Relaxed structures from a DFT study of anatase TiO2 with 1 In for Ti and 1 Ta for Ti in 8 formula units; lowest arrangement found, stress-free

They can include metastable forms, forms that only their symmetry keeps from distorting, and reference structures, such as a clean host or a free molecule. Many lattices were held, and may come from another functional. Learned potentials proposed many of the starting structures, and made any amorphous part.

A crystal, started in the anatase structure (1 In, 16 O, 1 Ta and 6 Ti atoms), loosely relaxed in PBEsol with the lattice free:
24
Lattice="3.8072 3.8058 -0.0088 3.807 -3.8056 0.0013 0.0089 0.0126 -9.9145" pbc="T T T"
Ti 0.086 -0.054 -9.842
Ti 3.823 -0.057 -9.844
O 3.81 -1.963 -9.512
O 3.868 1.843 -9.514
O 3.831 -0.06 -7.928
O 3.848 3.751 -7.933
Ti 3.769 -1.959 -7.497
Ti 3.772 1.849 -7.511
O 1.937 1.852 -7.198
O 5.739 1.855 -7.091
O 3.748 -1.987 -5.555
O 3.931 1.817 -5.56
Ti 5.739 1.838 -5.053
In 1.934 1.796 -5.001
O 1.936 -0.206 -4.371
O 5.744 0.03 -4.405
O 1.932 1.808 -2.791
O 5.738 1.83 -2.765
Ti 1.934 -0.123 -2.417
Ta 5.741 -0.083 -2.398
O 3.82 -0.083 -1.975
O 3.854 3.723 -1.978
O 1.935 -0.056 -0.389
O 5.74 -0.093 -0.384

A crystal, started in the anatase structure (InTaTi6O16), relaxed in PBEsol with the lattice free:
{"group": "P2", "cell": {"a": 5.386, "b": 5.386, "c": 9.876, "beta": 90.03}, "sites": [["In", "1d", 0.5, 0.0092, 0.5], ["O", "2e", 0.0002, 0.0096, 0.1991], ["O", "2e", 0.0006, 0.5096, 0.287], ["O", "2e", 0.2403, 0.2686, 0.4403], ["O", "2e", 0.2405, 0.7494, 0.5598], ["O", "2e", 0.2486, 0.261, 0.0389], ["O", "2e", 0.2497, 0.7593, 0.9612], ["O", "2e", 0.4998, 0.5093, 0.8009], ["O", "2e", 0.4998, 0.0097, 0.725], ["Ta", "1b", 0, 0.5093, 0.5], ["Ti", "1a", 0, 0.0085, 0], ["Ti", "1c", 0.5, 0.5085, 0], ["Ti", "2e", 0.2496, 0.2602, 0.2372], ["Ti", "2e", 0.2554, 0.7652, 0.7629]]}

A crystal, started in the anatase structure (InTaTi6O16), relaxed in r2SCAN+rVV10 with the lattice free:
{"group": "P-42m", "cell": {"a": 5.393, "c": 9.832}, "sites": [["In", "1b", 0.5, 0.5, 0.5], ["O", "2g", 0, 0, 0.2864], ["O", "2h", 0.5, 0.5, 0.2746], ["O", "4m", 0, 0.5, 0.2], ["O", "4n", 0.2406, 0.2406, 0.5584], ["O", "4n", 0.2491, 0.2491, 0.9615], ["Ta", "1c", 0, 0, 0.5], ["Ti", "2e", 0, 0.5, 0], ["Ti", "4n", 0.2526, 0.2526, 0.7622]]}

A crystal, started in the anatase structure (InTaTi6O16), relaxed in LDA with the lattice free:
{"group": "P-42m", "cell": {"a": 5.343, "c": 9.8}, "sites": [["In", "1b", 0.5, 0.5, 0.5], ["O", "2g", 0, 0, 0.2866], ["O", "2h", 0.5, 0.5, 0.2746], ["O", "4m", 0, 0.5, 0.1993], ["O", "4n", 0.2409, 0.2409, 0.56], ["O", "4n", 0.2491, 0.2491, 0.9616], ["Ta", "1c", 0, 0, 0.5], ["Ti", "2e", 0, 0.5, 0], ["Ti", "4n", 0.2525, 0.2525, 0.7631]]}
